Relaxed structures from a DFT study of one added water molecule (whole or as two hydroxyls) in amorphous In-Ga-Zn oxide (In:Ga:Zn = 1:3:2)

They can include metastable forms and reference structures, such as a clean host or a free molecule. Learned potentials proposed many of the starting structures, and made any amorphous part.

A periodic cell (Ga36H2In12O97Zn24), relaxed in r2SCAN:
171
Lattice="12.7676 0 0 0 12.7676 0 0 0 12.7676" pbc="T T T"
Ga 2.478 5.887 0.228
O 8.81 6.445 0.195
O 11.175 0.397 0.324
Ga 7.255 7.437 0.433
O 3.667 4.422 0.518
O 5.652 6.472 0.475
Ga 8.878 3.932 0.556
O 4.298 9.335 0.577
In 12.442 4.381 0.665
O 7.236 9.385 0.782
Zn 9.231 0.355 1.019
O 0.53 8.48 0.995
Ga 2.441 9.167 1.076
Ga 8.845 10.238 1.064
O 6.88 0.666 1.183
Ga 12.45 1.389 1.166
Ga 11.777 9.501 1.175
O 11.562 6.382 1.274
O 6.957 4.029 1.374
O 10.042 8.865 1.379
O 8.959 2.222 1.462
O 2.71 7.32 1.518
Ga 5.58 12.205 1.542
Zn 2.409 12.284 1.515
O 1.212 5.289 1.818
Zn 5.611 9.487 1.922
O 2.433 2.588 2.007
Ga 7.102 2.274 2.072
O 11.877 2.904 2.102
Zn 4.529 6.792 2.062
Ga 0.493 6.976 2.078
In 9.684 6.81 2.203
O 0.731 0.342 2.252
H 4.608 1.592 2.412
Ga 3.746 3.784 2.367
O 9.344 4.641 2.415
O 7.548 7.131 2.424
O 2.278 10.522 2.361
O 9.012 11.502 2.426
O 4.107 0.06 2.469
O 5.108 2.452 2.498
O 11.886 10.308 2.807
Zn 7.246 5.172 2.855
O 5.922 11.081 2.979
Ga 10.482 3.397 3.226
H 1.41 4.968 3.221
O 4.379 5.228 3.231
O 5.214 8.216 3.316
Zn 1.759 1.63 3.514
In 0.796 11.334 3.634
O 0.191 7.642 3.801
Zn 10.402 11.425 3.792
O 7.233 2.226 3.935
Zn 7.606 11.047 3.921
Zn 11.322 8.651 3.963
O 1.591 4.878 4.226
O 9.966 7.268 4.211
Ga 6.847 7.683 4.166
Ga 4.127 12.036 4.203
O 10.173 1.892 4.285
O 2.307 12.658 4.509
O 11.32 4.445 4.569
O 6.905 5.851 4.599
O 7.757 9.221 4.643
Zn 5.409 2.001 4.671
Zn 3.274 5.814 4.663
O 11.96 12.219 4.736
O 2.892 7.695 4.775
Ga 8.514 1.445 4.921
O 3.533 2.566 4.896
Ga 4.321 8.793 4.879
O 8.666 12.312 4.984
O 0.629 2.204 5.091
Ga 0.251 4.036 5.103
Ga 1.215 8.186 5.238
O 10.604 9.951 5.188
O 3.769 10.481 5.208
O 5.399 0.104 5.287
Zn 10.009 5.707 5.439
O 1.005 10.05 5.471
In 11.624 1.227 5.692
O 5.645 7.963 5.835
O 8.722 4.304 6.009
Zn 2.402 1.223 6.086
Ga 6.976 4.79 6.082
In 9.178 8.764 6.098
O 5.765 3.344 6.32
Ga 3.857 3.534 6.457
In 11.919 10.927 6.537
O 3.353 5.303 6.559
Ga 2.345 11.021 6.581
O 8.428 1.564 6.781
O 0.431 4.62 6.869
O 9.78 7.014 6.92
O 0.973 7.417 6.89
Ga 8.784 12.212 6.866
O 3.33 12.516 7.063
Ga 5.204 12.337 7.15
O 10.602 12.574 7.175
O 0.771 12.103 7.326
O 11.328 2.346 7.408
Ga 1.776 5.836 7.38
Zn 9.365 3.277 7.518
O 8.86 10.338 7.52
Zn 6.721 2.047 7.649
O 2.749 2.566 7.558
O 6.427 5.706 7.613
Ga 5.756 7.425 7.555
O 7.095 12.129 7.571
O 11.711 9.45 7.949
O 5.196 10.51 7.867
Ga 12.139 3.828 8.112
O 2.346 9.851 8.062
Ga 7.04 10.388 8.322
O 5.315 1.048 8.383
O 7.05 8.473 8.393
Zn 0.694 8.754 8.364
O 10.492 4.621 8.505
O 4.266 7.629 8.594
Zn 10.865 0.908 8.85
Ga 3.983 9.472 8.83
O 7.609 3.324 8.898
In 10.148 6.681 8.903
In 3.495 1.471 9.145
Zn 10.253 10.046 9.051
Ga 1.057 12.135 9.142
O 1.883 5.754 9.186
Ga 6.912 5.018 9.305
Zn 3.756 6.101 9.831
O 8.24 6.165 9.805
O 2.75 12.386 9.782
O 12.65 3.687 9.856
O 9.581 8.473 9.944
O 10.097 11.898 9.902
O 12.664 0.744 9.954
Ga 7.812 7.98 10.033
O 10.012 2.197 10.055
O 0.155 10.926 10.142
O 0.723 8.117 10.226
O 7.392 10.612 10.164
O 5.384 5.056 10.305
Ga 8.264 2.459 10.458
Zn 10.779 3.979 10.501
O 11.486 6.207 10.499
Ga 0.629 6.275 10.472
O 2.469 2.495 10.611
O 4.411 9.773 10.595
Ga 0.66 2.286 10.703
O 7.582 0.788 10.81
Ga 8.463 11.947 10.787
Ga 0.522 9.538 11.326
O 6.644 8.106 11.425
In 11.57 12.059 11.409
O 3.219 6.785 11.543
In 3.44 11.393 11.531
O 7.813 3.688 11.739
Zn 6.22 10.101 11.673
Zn 4.594 8.01 11.896
Zn 6.113 0.905 12.04
O 0.938 5.405 12.036
O 5.007 2.404 12.063
Zn 10.547 6.39 12.165
In 5.702 4.416 12.329
O 1.97 10.106 12.265
O 11.769 10.141 12.252
O 10.536 4.272 12.415
O 8.98 11.56 12.518
O 5.42 11.791 12.461
O 2.722 0.248 12.603
O 0.513 2.444 12.57
In 2.974 2.321 12.667

A periodic cell (Ga36H2In12O97Zn24), relaxed in HSE06:
171
Lattice="12.7676 0 0 0 12.7676 0 0 0 12.7676" pbc="T T T"
Ga 2.474 5.889 0.218
O 8.823 6.479 0.19
O 11.198 0.397 0.312
Ga 7.261 7.439 0.427
O 3.664 4.425 0.502
O 5.669 6.461 0.477
Ga 8.888 3.901 0.555
O 4.306 9.317 0.596
In 12.444 4.387 0.66
O 7.255 9.374 0.779
Zn 9.258 0.343 1.024
O 0.532 8.484 0.997
Ga 2.448 9.169 1.084
Ga 8.856 10.232 1.063
O 6.861 0.671 1.19
Ga 12.46 1.397 1.16
Ga 11.791 9.51 1.185
O 11.565 6.382 1.271
O 6.96 4.015 1.372
O 10.061 8.875 1.389
O 8.954 2.206 1.457
O 2.704 7.317 1.508
Zn 2.412 12.301 1.532
Ga 5.577 12.203 1.553
O 1.205 5.292 1.808
Zn 5.635 9.475 1.923
O 2.45 2.578 1.99
Ga 7.102 2.269 2.074
O 11.867 2.91 2.084
Zn 4.526 6.792 2.057
Ga 0.495 6.978 2.072
In 9.69 6.813 2.187
O 0.73 0.356 2.258
Ga 3.748 3.789 2.336
H 4.601 1.603 2.42
O 9.351 4.634 2.399
O 7.561 7.129 2.424
O 2.258 10.529 2.355
O 9.03 11.49 2.426
O 4.114 0.046 2.492
O 5.1 2.454 2.513
Zn 7.279 5.174 2.842
O 11.9 10.313 2.815
O 5.951 11.072 2.961
Ga 10.489 3.401 3.225
H 1.388 4.963 3.218
O 4.346 5.228 3.22
O 5.224 8.208 3.319
Zn 1.766 1.644 3.519
In 0.797 11.341 3.638
O 0.206 7.651 3.795
Zn 10.416 11.411 3.797
O 7.231 2.214 3.931
Zn 7.621 11.028 3.915
Zn 11.326 8.642 3.965
O 1.563 4.872 4.215
O 9.978 7.256 4.186
Ga 6.852 7.672 4.165
Ga 4.108 12.043 4.226
O 10.166 1.9 4.285
O 2.296 12.658 4.51
O 11.31 4.438 4.574
O 6.894 5.843 4.59
Zn 5.399 2.001 4.668
Zn 3.243 5.809 4.653
O 7.771 9.2 4.652
O 11.966 12.224 4.747
O 2.896 7.697 4.783
Ga 8.51 1.436 4.915
O 3.514 2.547 4.909
Ga 4.328 8.787 4.875
O 8.664 12.309 4.983
O 0.608 2.207 5.09
Ga 0.237 4.033 5.109
Ga 1.222 8.194 5.235
O 10.62 9.944 5.198
O 3.77 10.473 5.2
O 5.385 0.105 5.296
Zn 10.002 5.718 5.441
O 1.01 10.055 5.471
In 11.609 1.232 5.682
O 5.649 7.969 5.838
O 8.705 4.329 6.03
Zn 2.394 1.207 6.098
Ga 6.957 4.797 6.08
In 9.187 8.779 6.104
O 5.747 3.352 6.315
Ga 3.839 3.525 6.455
O 3.32 5.284 6.549
In 11.925 10.942 6.537
Ga 2.345 11.006 6.589
O 8.416 1.566 6.769
O 0.418 4.618 6.871
O 9.804 7.043 6.921
O 0.972 7.42 6.883
Ga 8.781 12.213 6.861
O 3.33 12.497 7.057
Ga 5.202 12.333 7.154
O 10.595 12.577 7.17
O 0.778 12.093 7.338
O 11.323 2.345 7.395
Ga 1.758 5.836 7.378
Zn 9.354 3.276 7.516
O 8.856 10.341 7.516
Zn 6.707 2.054 7.642
O 2.754 2.551 7.566
O 6.41 5.711 7.609
Ga 5.759 7.437 7.555
O 7.096 12.127 7.567
O 5.202 10.514 7.877
O 11.729 9.494 7.957
Ga 12.126 3.822 8.109
O 2.358 9.842 8.066
Ga 7.043 10.396 8.33
O 5.305 1.046 8.379
O 7.046 8.483 8.398
Zn 0.695 8.757 8.366
O 10.49 4.622 8.497
O 4.28 7.638 8.604
Zn 10.872 0.909 8.849
Ga 3.992 9.476 8.838
O 7.585 3.324 8.903
In 10.124 6.665 8.899
Zn 10.246 10.04 9.048
In 3.495 1.464 9.143
Ga 1.059 12.137 9.149
O 1.867 5.768 9.182
Ga 6.892 5.018 9.296
O 12.645 3.666 9.844
Zn 3.749 6.103 9.83
O 8.22 6.166 9.787
O 2.75 12.395 9.788
O 9.571 8.459 9.925
O 10.106 11.897 9.92
O 12.668 0.744 9.956
O 9.992 2.209 10.025
Ga 7.804 7.977 10.031
O 0.706 8.124 10.235
O 7.4 10.627 10.166
O 0.179 10.94 10.172
O 5.382 5.048 10.313
Ga 8.252 2.462 10.453
Zn 10.782 3.972 10.499
O 11.477 6.206 10.481
Ga 0.617 6.286 10.47
O 2.474 2.476 10.613
O 4.409 9.793 10.6
Ga 0.666 2.284 10.703
O 7.589 0.79 10.823
Ga 8.473 11.953 10.796
Ga 0.535 9.542 11.34
O 6.644 8.114 11.424
In 11.582 12.053 11.41
O 3.224 6.785 11.542
In 3.435 11.4 11.534
O 7.821 3.684 11.743
Zn 6.215 10.11 11.665
Zn 4.595 8.008 11.909
O 0.927 5.421 12.033
Zn 6.118 0.902 12.055
O 5.013 2.409 12.079
Zn 10.559 6.386 12.164
In 5.708 4.413 12.33
O 1.991 10.096 12.266
O 11.79 10.153 12.266
O 10.54 4.271 12.415
O 8.982 11.558 12.524
O 5.408 11.789 12.475
O 2.738 0.248 12.613
O 0.513 2.452 12.565
In 2.987 2.313 12.658

A periodic cell (Ga36H2In12O97Zn24), relaxed in r2SCAN:
171
Lattice="12.7676 0 0 0 12.7676 0 0 0 12.7676" pbc="T T T"
O 8.817 6.426 0.162
O 11.258 0.355 0.327
O 3.555 4.445 0.348
Ga 7.251 7.404 0.422
Ga 8.869 3.892 0.49
O 5.652 6.429 0.456
In 12.393 4.359 0.556
O 4.283 9.269 0.565
O 7.234 9.352 0.778
Zn 9.327 0.317 0.996
O 0.53 8.452 0.95
Ga 2.428 9.132 1.027
Ga 8.841 10.214 1.048
Ga 11.787 9.481 1.124
O 6.791 0.697 1.202
Ga 12.514 1.37 1.185
O 11.606 6.342 1.223
O 10.052 8.842 1.311
O 8.983 2.171 1.385
O 6.997 3.989 1.351
O 2.653 7.242 1.434
Zn 2.434 12.253 1.521
Ga 5.502 12.249 1.592
O 1.19 5.191 1.715
Zn 5.591 9.475 1.902
Zn 4.495 6.694 2.015
Ga 0.562 6.927 2.026
Ga 7.177 2.252 2.057
O 2.567 2.556 2.121
O 11.901 2.902 2.06
In 9.736 6.793 2.143
O 0.786 0.338 2.292
O 2.269 10.473 2.323
H 4.181 2.358 2.439
O 9.386 4.6 2.383
O 7.596 7.081 2.398
O 9.022 11.478 2.41
O 4.058 0.056 2.563
Ga 2.526 4.313 2.623
O 5.093 2.695 2.68
H 4.923 3.676 2.826
Zn 7.391 5.121 2.833
O 11.891 10.258 2.773
O 5.91 11.056 2.963
O 4.149 5.116 3.11
Ga 10.544 3.388 3.221
O 5.215 8.141 3.259
Zn 1.906 1.509 3.624
In 0.796 11.278 3.611
O 0.243 7.583 3.752
Zn 10.407 11.362 3.774
O 7.236 2.143 3.904
Zn 11.372 8.596 3.939
Zn 7.594 11.022 3.898
Ga 6.853 7.622 4.111
O 10.192 1.866 4.245
O 10.006 7.22 4.156
Ga 4.141 11.982 4.245
O 1.77 4.732 4.292
O 6.785 5.763 4.52
O 11.384 4.411 4.564
O 7.764 9.171 4.583
O 2.291 12.509 4.604
Zn 5.398 1.895 4.676
O 11.957 12.171 4.712
Zn 3.425 5.769 4.778
O 2.934 7.624 4.773
Ga 4.357 8.731 4.839
Ga 8.538 1.393 4.881
O 3.502 2.344 5.014
O 8.675 12.262 4.974
O 0.645 2.139 5.106
Ga 0.335 3.99 5.064
Ga 1.25 8.123 5.203
O 10.634 9.893 5.16
O 3.8 10.4 5.197
O 5.456 0.012 5.31
Zn 10.055 5.676 5.4
O 1.01 9.982 5.45
In 11.633 1.189 5.666
O 5.685 7.901 5.794
O 8.717 4.295 5.933
Ga 6.957 4.747 6.037
In 9.175 8.745 6.054
Zn 2.327 1.119 6.234
O 5.757 3.291 6.282
Ga 3.834 3.421 6.489
In 11.938 10.9 6.512
Ga 2.369 10.978 6.514
O 3.427 5.224 6.643
O 8.446 1.546 6.735
O 0.445 4.577 6.846
O 9.78 6.989 6.862
O 1.001 7.365 6.857
Ga 8.796 12.186 6.858
O 3.366 12.431 7.081
Ga 5.228 12.309 7.179
O 10.614 12.54 7.157
O 0.796 12.119 7.281
O 11.324 2.31 7.383
Zn 9.368 3.261 7.444
Ga 1.792 5.776 7.35
Ga 5.794 7.402 7.529
O 8.87 10.306 7.49
Zn 6.74 2.014 7.611
O 2.724 2.521 7.647
O 6.457 5.677 7.578
O 7.136 12.137 7.634
O 5.246 10.478 7.848
O 11.73 9.433 7.925
O 2.364 9.842 8.037
Ga 12.147 3.788 8.079
Zn 0.723 8.734 8.304
Ga 7.075 10.364 8.328
O 5.325 1.051 8.378
O 10.489 4.588 8.446
O 7.08 8.445 8.378
O 4.296 7.631 8.549
Zn 10.877 0.887 8.826
In 10.122 6.651 8.842
Ga 4.003 9.47 8.807
O 7.62 3.298 8.858
Zn 10.275 10.017 9.035
Ga 1.111 12.146 9.097
O 1.878 5.732 9.156
In 3.572 1.526 9.253
Ga 6.91 4.984 9.285
Zn 3.774 6.083 9.745
O 12.639 3.659 9.834
O 8.239 6.138 9.785
O 2.777 12.426 9.795
O 12.697 0.746 9.933
O 9.592 8.441 9.917
O 10.126 11.871 9.893
O 10.003 2.148 10.043
Ga 7.822 7.956 10.026
O 0.202 10.936 10.094
O 0.692 8.116 10.166
O 7.428 10.576 10.173
O 5.373 5.027 10.27
Ga 8.249 2.425 10.424
Zn 10.751 3.943 10.429
O 11.457 6.185 10.426
Ga 0.588 6.28 10.382
O 4.439 9.81 10.569
Ga 0.692 2.286 10.696
O 2.489 2.535 10.659
O 7.579 0.753 10.803
Ga 8.492 11.931 10.774
Ga 0.542 9.536 11.269
O 3.215 6.899 11.392
O 6.652 8.091 11.415
In 11.631 12.065 11.37
In 3.446 11.416 11.532
O 7.791 3.667 11.691
Zn 6.245 10.112 11.686
Zn 4.622 8.047 11.819
O 5.019 2.376 12.037
O 0.886 5.465 11.969
Zn 6.125 0.873 12.052
Zn 10.519 6.387 12.081
O 1.981 10.101 12.225
O 11.794 10.138 12.204
O 10.505 4.259 12.339
In 5.638 4.394 12.331
O 8.979 11.552 12.517
O 5.405 11.769 12.504
O 2.763 0.283 12.639
O 0.54 2.446 12.574
In 3.011 2.378 12.726
Ga 2.503 5.921 12.764

A periodic cell (Ga36H2In12O97Zn24), relaxed in HSE06:
171
Lattice="12.7676 0 0 0 12.7676 0 0 0 12.7676" pbc="T T T"
O 8.831 6.465 0.155
O 11.278 0.356 0.312
O 3.544 4.445 0.334
Ga 7.254 7.404 0.411
Ga 8.881 3.86 0.492
O 5.672 6.41 0.46
In 12.394 4.363 0.551
O 4.287 9.25 0.586
O 7.252 9.343 0.767
Zn 9.357 0.302 1.001
O 0.533 8.455 0.956
Ga 2.432 9.135 1.037
Ga 8.851 10.207 1.046
Ga 11.8 9.488 1.137
O 6.768 0.705 1.21
Ga 12.521 1.378 1.175
O 11.608 6.342 1.219
O 10.07 8.851 1.324
O 8.981 2.152 1.381
O 7.004 3.974 1.351
O 2.647 7.238 1.423
Zn 2.434 12.27 1.536
Ga 5.507 12.239 1.602
O 1.184 5.195 1.703
Zn 5.617 9.459 1.901
O 11.893 2.905 2.043
Zn 4.491 6.696 2.004
Ga 0.561 6.928 2.022
Ga 7.182 2.247 2.059
O 2.574 2.555 2.107
In 9.738 6.793 2.128
O 0.779 0.347 2.292
O 2.246 10.481 2.319
O 9.394 4.592 2.365
O 7.604 7.083 2.397
O 9.044 11.465 2.407
H 4.179 2.373 2.45
O 4.066 0.028 2.578
Ga 2.521 4.312 2.599
O 5.083 2.709 2.701
H 4.909 3.685 2.841
Zn 7.402 5.128 2.817
O 11.905 10.26 2.785
O 5.949 11.043 2.94
O 4.13 5.119 3.099
Ga 10.552 3.393 3.218
O 5.223 8.135 3.265
Zn 1.892 1.525 3.624
In 0.797 11.285 3.618
O 0.256 7.588 3.749
Zn 10.422 11.348 3.78
O 7.236 2.129 3.9
Zn 11.375 8.586 3.943
Zn 7.614 11.001 3.893
O 10.019 7.206 4.131
Ga 6.859 7.614 4.111
O 10.186 1.876 4.248
O 1.753 4.713 4.266
Ga 4.115 11.993 4.27
O 6.792 5.762 4.515
O 11.381 4.407 4.564
O 7.78 9.15 4.597
O 2.277 12.518 4.6
Zn 5.391 1.898 4.674
O 11.962 12.177 4.723
Zn 3.383 5.77 4.761
O 2.936 7.633 4.78
Ga 4.363 8.73 4.837
Ga 8.536 1.386 4.878
O 3.489 2.338 5.02
O 8.676 12.26 4.973
O 0.624 2.142 5.105
Ga 0.328 3.989 5.065
Ga 1.254 8.132 5.202
O 10.648 9.886 5.172
O 3.795 10.396 5.191
O 5.438 0.016 5.316
Zn 10.05 5.685 5.402
O 1.014 9.989 5.452
In 11.62 1.195 5.658
O 5.686 7.91 5.797
O 8.705 4.318 5.957
Ga 6.945 4.756 6.037
In 9.185 8.758 6.066
Zn 2.327 1.109 6.234
O 5.743 3.3 6.279
Ga 3.822 3.419 6.485
In 11.942 10.915 6.513
Ga 2.367 10.964 6.529
O 3.394 5.212 6.627
O 8.434 1.546 6.726
O 0.435 4.575 6.845
O 9.806 7.016 6.866
O 0.999 7.368 6.851
Ga 8.793 12.188 6.853
O 3.365 12.416 7.074
Ga 5.226 12.304 7.181
O 10.608 12.544 7.153
Ga 1.775 5.778 7.349
O 0.802 12.105 7.296
O 11.32 2.309 7.373
Zn 9.36 3.258 7.447
Ga 5.795 7.414 7.528
O 8.867 10.31 7.488
Zn 6.726 2.022 7.607
O 2.731 2.509 7.647
O 6.439 5.682 7.576
O 7.136 12.132 7.623
O 11.745 9.475 7.934
O 5.249 10.483 7.861
O 2.374 9.831 8.042
Ga 12.137 3.784 8.074
Zn 0.721 8.735 8.308
Ga 7.077 10.372 8.334
O 5.317 1.044 8.375
O 10.489 4.589 8.442
O 7.075 8.455 8.381
O 4.31 7.639 8.56
Zn 10.885 0.888 8.827
In 10.1 6.636 8.841
Ga 4.011 9.474 8.815
O 7.598 3.297 8.865
Zn 10.268 10.011 9.034
Ga 1.11 12.143 9.108
In 3.563 1.508 9.238
O 1.863 5.745 9.151
Ga 6.892 4.983 9.278
Zn 3.77 6.084 9.745
O 12.637 3.637 9.821
O 8.219 6.138 9.766
O 2.777 12.423 9.798
O 12.701 0.742 9.939
O 9.58 8.427 9.899
O 10.133 11.871 9.91
O 9.984 2.159 10.017
Ga 7.812 7.952 10.023
O 0.22 10.944 10.124
O 0.681 8.124 10.177
O 7.434 10.592 10.172
O 5.371 5.019 10.277
Ga 8.239 2.427 10.423
Zn 10.757 3.934 10.428
O 11.451 6.186 10.41
Ga 0.578 6.291 10.381
O 4.434 9.827 10.575
Ga 0.698 2.282 10.695
O 2.496 2.504 10.656
O 7.585 0.755 10.814
Ga 8.499 11.937 10.782
Ga 0.554 9.539 11.286
O 3.221 6.894 11.392
O 6.646 8.097 11.411
In 11.639 12.058 11.37
In 3.442 11.425 11.537
O 7.803 3.661 11.697
Zn 6.246 10.121 11.679
Zn 4.608 8.065 11.817
O 0.877 5.476 11.965
Zn 6.129 0.873 12.065
O 5.028 2.386 12.056
Zn 10.534 6.383 12.084
O 2.003 10.092 12.227
O 11.815 10.15 12.222
O 10.511 4.258 12.341
In 5.638 4.394 12.335
O 8.981 11.547 12.52
O 5.395 11.767 12.514
O 2.777 0.286 12.648
O 0.537 2.453 12.566
In 3.026 2.376 12.717
Ga 2.497 5.921 12.755
